Relaxed structures from a DFT study of NH2NH adsorbed on Ru(0001) precovered with 9.8 O per nm²

They can include metastable forms and reference structures, such as a clean host or a free molecule. Learned potentials proposed many of the starting structures, and made any amorphous part.

A slab (H3N2O10Ru64), relaxed in rev-vdW-DF2 with the first 32 atoms held:
79
Lattice="10.8425 0 0 -5.4212 9.3898 0 0 0 22.5" pbc="T T F"
Ru 0 1.565 6
Ru 2.711 1.565 6
Ru 5.421 1.565 6
Ru 8.132 1.565 6
Ru -1.355 3.912 6
Ru 1.355 3.912 6
Ru 4.066 3.912 6
Ru 6.777 3.912 6
Ru -2.711 6.26 6
Ru 0 6.26 6
Ru 2.711 6.26 6
Ru 5.421 6.26 6
Ru -4.066 8.607 6
Ru -1.355 8.607 6
Ru 1.355 8.607 6
Ru 4.066 8.607 6
Ru 1.355 0.783 8.138
Ru 4.066 0.783 8.138
Ru 6.777 0.783 8.138
Ru 9.487 0.783 8.138
Ru 0 3.13 8.138
Ru 2.711 3.13 8.138
Ru 5.421 3.13 8.138
Ru 8.132 3.13 8.138
Ru -1.355 5.477 8.138
Ru 1.355 5.477 8.138
Ru 4.066 5.477 8.138
Ru 6.777 5.477 8.138
Ru -2.711 7.825 8.138
Ru 0 7.825 8.138
Ru 2.711 7.825 8.138
Ru 5.421 7.825 8.138
Ru 5.408 1.565 10.245
Ru 8.141 1.571 10.243
Ru -1.364 3.918 10.231
Ru 4.072 3.924 10.234
Ru -0.013 1.566 10.293
Ru 2.721 1.565 10.292
Ru 1.352 3.883 10.261
Ru 6.775 3.898 10.347
Ru -2.698 6.271 10.26
Ru -0.031 6.263 10.274
Ru 2.737 6.26 10.272
Ru 5.403 6.273 10.26
Ru -4.07 8.575 10.279
Ru -1.382 8.602 10.252
Ru 1.352 8.606 10.309
Ru 4.09 8.603 10.253
Ru 1.353 5.491 12.297
Ru 4.093 0.755 12.409
Ru 6.774 0.83 12.396
Ru 9.455 0.758 12.406
Ru 1.357 0.891 12.429
Ru 0.084 3.088 12.43
Ru 2.62 3.087 12.425
Ru 5.401 3.127 12.424
Ru 8.152 3.128 12.42
Ru 6.774 5.445 12.419
Ru -1.353 5.454 12.387
Ru 4.062 5.458 12.385
Ru -2.688 7.825 12.476
Ru 0.081 7.775 12.465
Ru 2.628 7.774 12.457
Ru 5.397 7.826 12.478
O 3.974 3.91 13.644
O -4.066 8.713 13.644
O 5.413 1.569 13.67
O 8.134 1.569 13.669
O -1.266 3.909 13.651
O -2.685 6.196 13.668
O 5.394 6.197 13.67
O -1.284 8.593 13.664
O 3.992 8.594 13.66
O 1.355 2.364 13.835
N 1.358 7.41 14.07
N 1.359 6.003 14.399
H 0.512 5.732 14.919
H 2.21 5.732 14.913
H 1.364 8.024 14.897

A slab (H3N2O10Ru64), relaxed in rev-vdW-DF2 with the first 32 atoms held:
79
Lattice="10.8425 0 0 -5.4212 9.3898 0 0 0 22.5" pbc="T T F"
Ru 0 1.565 6
Ru 2.711 1.565 6
Ru 5.421 1.565 6
Ru 8.132 1.565 6
Ru -1.355 3.912 6
Ru 1.355 3.912 6
Ru 4.066 3.912 6
Ru 6.777 3.912 6
Ru -2.711 6.26 6
Ru 0 6.26 6
Ru 2.711 6.26 6
Ru 5.421 6.26 6
Ru -4.066 8.607 6
Ru -1.355 8.607 6
Ru 1.355 8.607 6
Ru 4.066 8.607 6
Ru 1.355 0.783 8.138
Ru 4.066 0.783 8.138
Ru 6.777 0.783 8.138
Ru 9.487 0.783 8.138
Ru 0 3.13 8.138
Ru 2.711 3.13 8.138
Ru 5.421 3.13 8.138
Ru 8.132 3.13 8.138
Ru -1.355 5.477 8.138
Ru 1.355 5.477 8.138
Ru 4.066 5.477 8.138
Ru 6.777 5.477 8.138
Ru -2.711 7.825 8.138
Ru 0 7.825 8.138
Ru 2.711 7.825 8.138
Ru 5.421 7.825 8.138
Ru 5.436 1.57 10.242
Ru 5.441 6.251 10.241
Ru 2.709 1.536 10.263
Ru 8.132 1.54 10.287
Ru -0.018 1.566 10.256
Ru -1.35 3.932 10.255
Ru 1.327 3.921 10.267
Ru 4.076 3.923 10.253
Ru 6.773 3.934 10.295
Ru -2.71 6.233 10.25
Ru -0.027 6.255 10.253
Ru 2.715 6.253 10.306
Ru -4.078 8.604 10.294
Ru -1.348 8.61 10.284
Ru 1.335 8.624 10.262
Ru 4.073 8.621 10.262
Ru 2.701 3.145 12.287
Ru 5.412 3.12 12.325
Ru 1.444 0.738 12.432
Ru 3.977 0.743 12.433
Ru 0.018 3.119 12.392
Ru 8.11 3.148 12.42
Ru 4.006 5.405 12.449
Ru 6.751 5.452 12.412
Ru 0.028 7.808 12.405
Ru 2.707 7.846 12.415
Ru 5.381 7.802 12.411
Ru -2.711 7.924 12.427
Ru 6.723 0.79 12.496
Ru 9.527 0.758 12.508
Ru 1.443 5.433 12.451
Ru -1.362 5.476 12.463
O 0.051 6.241 13.636
O 5.392 6.188 13.647
O -2.755 6.322 13.632
O 0.149 1.586 13.669
O 8.096 1.618 13.665
O 5.288 1.674 13.665
O -1.341 3.893 13.656
O 4.08 8.536 13.709
O 1.323 8.562 13.69
O 2.712 0.009 13.831
N 2.721 5.063 14.061
N 2.707 3.656 14.391
H 1.855 3.391 14.907
H 3.552 3.372 14.908
H 2.737 5.678 14.887

A slab (H3N2O10Ru64), relaxed in rev-vdW-DF2 with the first 32 atoms held:
79
Lattice="10.8425 0 0 -5.4212 9.3898 0 0 0 22.5" pbc="T T F"
Ru 0 1.565 6
Ru 2.711 1.565 6
Ru 5.421 1.565 6
Ru 8.132 1.565 6
Ru -1.355 3.912 6
Ru 1.355 3.912 6
Ru 4.066 3.912 6
Ru 6.777 3.912 6
Ru -2.711 6.26 6
Ru 0 6.26 6
Ru 2.711 6.26 6
Ru 5.421 6.26 6
Ru -4.066 8.607 6
Ru -1.355 8.607 6
Ru 1.355 8.607 6
Ru 4.066 8.607 6
Ru 1.355 0.783 8.138
Ru 4.066 0.783 8.138
Ru 6.777 0.783 8.138
Ru 9.487 0.783 8.138
Ru 0 3.13 8.138
Ru 2.711 3.13 8.138
Ru 5.421 3.13 8.138
Ru 8.132 3.13 8.138
Ru -1.355 5.477 8.138
Ru 1.355 5.477 8.138
Ru 4.066 5.477 8.138
Ru 6.777 5.477 8.138
Ru -2.711 7.825 8.138
Ru 0 7.825 8.138
Ru 2.711 7.825 8.138
Ru 5.421 7.825 8.138
Ru -1.351 3.916 10.237
Ru 4.056 3.919 10.237
Ru -2.707 6.262 10.241
Ru 5.414 6.258 10.242
Ru -1.371 8.618 10.248
Ru 8.151 1.55 10.262
Ru -0.018 1.56 10.262
Ru 2.723 1.559 10.259
Ru 5.401 1.55 10.263
Ru 1.351 3.888 10.293
Ru 6.77 3.914 10.339
Ru -0.022 6.267 10.275
Ru 2.73 6.265 10.273
Ru -4.071 8.603 10.331
Ru 1.35 8.611 10.301
Ru 4.074 8.624 10.252
Ru 1.357 5.472 12.316
Ru 1.356 0.772 12.417
Ru 6.776 0.816 12.394
Ru 5.423 3.149 12.437
Ru 8.125 3.147 12.433
Ru 0.012 3.156 12.419
Ru 2.694 3.156 12.419
Ru -1.347 5.442 12.39
Ru 4.052 5.439 12.388
Ru 6.774 5.472 12.396
Ru -2.704 7.822 12.416
Ru 5.41 7.82 12.417
Ru 4.065 0.749 12.476
Ru 9.483 0.751 12.477
Ru 0.077 7.782 12.465
Ru 2.627 7.781 12.457
O -2.703 6.244 13.639
O 5.409 6.242 13.639
O 0.043 1.568 13.659
O 2.668 1.57 13.661
O 5.457 1.569 13.666
O 8.094 1.57 13.669
O -1.302 3.955 13.696
O 4.008 3.954 13.699
O -1.324 8.533 13.674
O 4.031 8.533 13.669
N 1.356 7.41 14.072
N 1.361 6.007 14.414
H 0.514 5.737 14.935
H 2.212 5.742 14.93
H 1.36 8.028 14.897

A slab (H3N2O10Ru64), relaxed in rev-vdW-DF2 with the first 32 atoms held:
79
Lattice="10.8425 0 0 -5.4212 9.3898 0 0 0 22.5" pbc="T T F"
Ru 0 1.565 6
Ru 2.711 1.565 6
Ru 5.421 1.565 6
Ru 8.132 1.565 6
Ru -1.355 3.912 6
Ru 1.355 3.912 6
Ru 4.066 3.912 6
Ru 6.777 3.912 6
Ru -2.711 6.26 6
Ru 0 6.26 6
Ru 2.711 6.26 6
Ru 5.421 6.26 6
Ru -4.066 8.607 6
Ru -1.355 8.607 6
Ru 1.355 8.607 6
Ru 4.066 8.607 6
Ru 1.355 0.783 8.138
Ru 4.066 0.783 8.138
Ru 6.777 0.783 8.138
Ru 9.487 0.783 8.138
Ru 0 3.13 8.138
Ru 2.711 3.13 8.138
Ru 5.421 3.13 8.138
Ru 8.132 3.13 8.138
Ru -1.355 5.477 8.138
Ru 1.355 5.477 8.138
Ru 4.066 5.477 8.138
Ru 6.777 5.477 8.138
Ru -2.711 7.825 8.138
Ru 0 7.825 8.138
Ru 2.711 7.825 8.138
Ru 5.421 7.825 8.138
Ru -0.019 1.549 10.247
Ru 2.706 1.536 10.262
Ru 8.146 1.531 10.285
Ru 5.432 1.57 10.257
Ru -1.361 3.923 10.279
Ru 1.343 3.912 10.261
Ru 4.081 3.928 10.291
Ru 6.764 3.95 10.252
Ru -0.001 6.242 10.263
Ru 5.433 6.231 10.255
Ru -2.73 6.268 10.255
Ru 2.732 6.275 10.261
Ru -4.066 8.621 10.285
Ru -1.367 8.621 10.258
Ru 1.376 8.608 10.275
Ru 4.037 8.631 10.285
Ru 2.742 3.117 12.318
Ru -2.672 7.834 12.336
Ru -0.003 7.84 12.327
Ru 1.425 0.748 12.441
Ru 3.974 0.744 12.436
Ru 8.119 3.122 12.414
Ru -0.003 3.243 12.388
Ru 5.403 3.177 12.395
Ru 1.282 5.402 12.404
Ru 4.057 5.429 12.418
Ru -1.252 5.455 12.435
Ru 5.418 7.827 12.418
Ru 6.77 0.761 12.496
Ru 9.508 0.799 12.482
Ru 6.786 5.479 12.48
Ru 2.686 7.815 12.516
O 5.322 1.597 13.616
O 0.087 1.659 13.605
O 2.653 6.129 13.64
O -2.6 6.354 13.635
O 8.167 1.613 13.693
O 6.784 3.897 13.677
O 5.407 6.269 13.664
O 1.199 8.524 13.706
O 4.135 8.613 13.698
O 0.026 4.68 13.824
N 2.703 0.989 14.051
N 2.701 2.395 14.397
H 2.711 0.379 14.879
H 1.841 2.639 14.91
H 3.54 2.632 14.945
